Relaxed structures: Fm-3m KBr(100) on Cmc21 Si2N2O(010)

2 cells of KBr(100) on 1 of Si2N2O(010), with [011] along [001]; the film is strained by +4.8% and −4.1% in the plane and +0.1% along its normal. The learned potential PET-MAD placed the film on the substrate, for up to three pairs of terminations. DFT then relaxed up to 6 Å on each side of the interface, with the rest of the substrate held and the rest of the film rigid, and the same atoms of each slab alone.

The interface (12 Br, 12 K, 28 N, 14 O and 28 Si atoms), relaxed in r2SCAN+rVV10:
94
Lattice="4.8488 0 0 0 8.8743 0 0 0 50.4" pbc="T T F"
O 2.941 0.002 6.799
N 0.738 1.727 7.342
N 0.739 7.149 7.343
Si 2.283 1.341 7.473
Si 2.285 7.535 7.469
N 3.2 1.956 8.716
N 3.2 6.92 8.714
Si 0.031 1.547 8.85
Si 0.031 7.331 8.851
O 0.117 0.002 9.41
O 2.716 4.438 9.603
Si 2.417 2.892 9.956
Si 2.416 5.984 9.957
N 0.75 2.534 10.084
N 0.75 6.344 10.085
N 3.174 2.513 11.454
N 3.175 6.363 11.453
Si 0 2.872 11.598
Si 0 6.002 11.599
O 0.246 4.437 11.955
O 2.679 0 12.339
Si 2.423 1.568 12.68
Si 2.423 7.306 12.68
N 0.749 1.93 12.827
N 0.749 6.944 12.827
N 3.174 1.93 14.192
N 3.174 6.944 14.192
Si 4.848 1.568 14.34
Si 4.848 7.306 14.34
O 0.255 0 14.68
O 2.679 4.437 15.084
Si 2.423 2.869 15.424
Si 2.423 6.005 15.424
N 0.749 2.507 15.572
N 0.749 6.367 15.572
N 3.174 2.507 16.937
N 3.174 6.367 16.937
Si 4.848 2.869 17.084
Si 4.848 6.005 17.084
O 0.255 4.437 17.425
O 2.679 0 17.829
Si 2.423 1.568 18.169
Si 2.423 7.306 18.169
N 0.749 1.93 18.317
N 0.749 6.944 18.317
N 3.174 1.93 19.682
N 3.174 6.944 19.682
Si 4.848 1.568 19.829
Si 4.848 7.306 19.829
O 0.255 0 20.171
O 2.669 4.437 20.534
Si 2.425 2.876 20.907
Si 2.425 5.998 20.907
N 0.748 2.514 21.06
N 0.748 6.361 21.061
N 3.168 2.552 22.431
N 3.168 6.323 22.431
Si 4.845 2.872 22.567
Si 4.845 6.003 22.567
O 2.46 0 22.993
O 0.27 4.437 22.954
Si 2.436 1.505 23.625
Si 2.436 7.369 23.625
N 0.779 2.001 23.828
N 0.779 6.873 23.828
N 3.161 1.698 25.109
N 3.162 7.176 25.11
Si 4.772 1.488 25.209
K 2.443 4.437 25.163
Si 4.772 7.386 25.21
O 0.467 0 25.669
Br 0.522 2.621 27.166
Br 0.523 6.254 27.167
K 2.61 0 27.257
Br 2.515 0.005 30.48
K 0.081 2.284 30.505
Br 2.505 4.442 30.518
K 0.081 6.6 30.506
K 2.508 0.003 33.759
Br 0.084 2.222 33.759
K 2.508 4.44 33.759
Br 0.084 6.659 33.759
Br 2.508 0.003 37.035
K 0.084 2.222 37.035
Br 2.508 4.44 37.035
K 0.084 6.659 37.035
K 2.52 0.011 40.316
Br 0.079 2.22 40.306
K 2.52 4.448 40.316
Br 0.079 6.657 40.306
Br 2.509 0.002 43.588
K 0.085 2.223 43.57
Br 2.509 4.439 43.588
K 0.085 6.66 43.57

The strained slab of Fm-3m KBr(100) alone (12 Br and 12 K atoms), relaxed in r2SCAN+rVV10:
24
Lattice="4.8488 0 0 0 8.8743 0 0 0 30.24" pbc="T T F"
Br 0.076 2.229 6.93
Br 0.072 6.663 6.936
K 2.501 0.009 6.964
K 2.501 4.449 6.965
Br 2.514 0.008 10.215
K 0.086 2.226 10.201
Br 2.507 4.444 10.22
K 0.084 6.659 10.205
K 2.506 0.001 13.481
Br 0.082 2.22 13.481
K 2.506 4.439 13.481
Br 0.082 6.657 13.481
Br 2.506 0.001 16.757
K 0.082 2.22 16.757
Br 2.506 4.439 16.757
K 0.082 6.657 16.757
K 2.518 0.009 20.038
Br 0.077 2.218 20.027
K 2.518 4.446 20.038
Br 0.077 6.655 20.027
Br 2.506 0.001 23.31
K 0.083 2.221 23.291
Br 2.506 4.438 23.31
K 0.083 6.658 23.291

The interface (12 Br, 12 K, 28 N, 14 O and 28 Si atoms), relaxed in r2SCAN+rVV10:
94
Lattice="4.8488 0 0 0 8.8743 0 0 0 50.4" pbc="T T F"
N 3.146 2.575 7.112
O 0.42 4.437 7.097
N 3.148 6.303 7.108
Si 4.65 2.983 7.468
Si 4.651 5.891 7.468
O 2.526 0.001 8.005
Si 2.441 1.605 8.276
Si 2.442 7.27 8.274
N 0.771 2.058 8.492
N 0.772 6.817 8.49
N 3.169 1.896 9.859
N 3.17 6.978 9.859
Si 4.847 1.571 9.988
Si 4.848 7.303 9.985
O 0.305 0 10.229
O 2.665 4.436 10.73
Si 2.427 2.857 11.073
Si 2.427 6.016 11.073
N 0.75 2.496 11.23
N 0.751 6.38 11.23
N 3.174 2.507 12.591
N 3.174 6.367 12.591
Si 4.848 2.869 12.738
Si 4.848 6.005 12.738
O 0.255 4.437 13.078
O 2.679 0 13.482
Si 2.423 1.568 13.823
Si 2.423 7.306 13.823
N 0.749 1.93 13.97
N 0.749 6.944 13.97
N 3.174 1.93 15.335
N 3.174 6.944 15.335
Si 4.848 1.568 15.483
Si 4.848 7.306 15.483
O 0.255 0 15.823
O 2.679 4.437 16.227
Si 2.423 2.869 16.567
Si 2.423 6.005 16.567
N 0.749 2.507 16.715
N 0.749 6.367 16.715
N 3.174 2.507 18.08
N 3.174 6.367 18.08
Si 4.848 2.869 18.227
Si 4.848 6.005 18.227
O 0.255 4.437 18.568
O 2.679 0 18.972
Si 2.423 1.568 19.312
Si 2.423 7.306 19.312
N 0.749 1.93 19.459
N 0.749 6.944 19.459
N 3.172 1.938 20.828
N 3.172 6.936 20.828
Si 0.001 1.573 20.973
Si 0 7.301 20.973
O 0.252 0 21.322
O 2.73 4.437 21.831
Si 2.423 2.861 22.079
Si 2.423 6.014 22.079
N 0.742 2.542 22.18
N 0.742 6.332 22.18
N 3.188 2.4 23.584
N 3.188 6.475 23.584
Si 0.015 2.82 23.739
Si 0.015 6.055 23.739
O 0.126 4.437 24.063
Si 2.312 1.567 24.785
Si 2.312 7.308 24.785
N 0.734 1.929 24.948
N 0.734 6.946 24.948
O 2.766 0 24.992
K 0.652 4.438 26.666
K 0.303 0 26.839
Br 3.04 2.325 27.028
Br 3.04 6.55 27.028
Br 0.393 4.439 30.145
Br 0.389 0.002 30.195
K 2.809 2.224 30.244
K 2.809 6.654 30.244
K 0.387 0.003 33.469
Br 2.811 2.221 33.469
K 0.387 4.44 33.469
Br 2.811 6.658 33.469
Br 0.387 0.003 36.745
K 2.811 2.221 36.745
Br 0.387 4.44 36.745
K 2.811 6.658 36.745
K 0.399 0.01 40.026
Br 2.807 2.22 40.015
K 0.399 4.447 40.026
Br 2.807 6.657 40.015
Br 0.387 0.002 43.298
K 2.812 2.222 43.28
Br 0.387 4.439 43.298
K 2.812 6.659 43.28
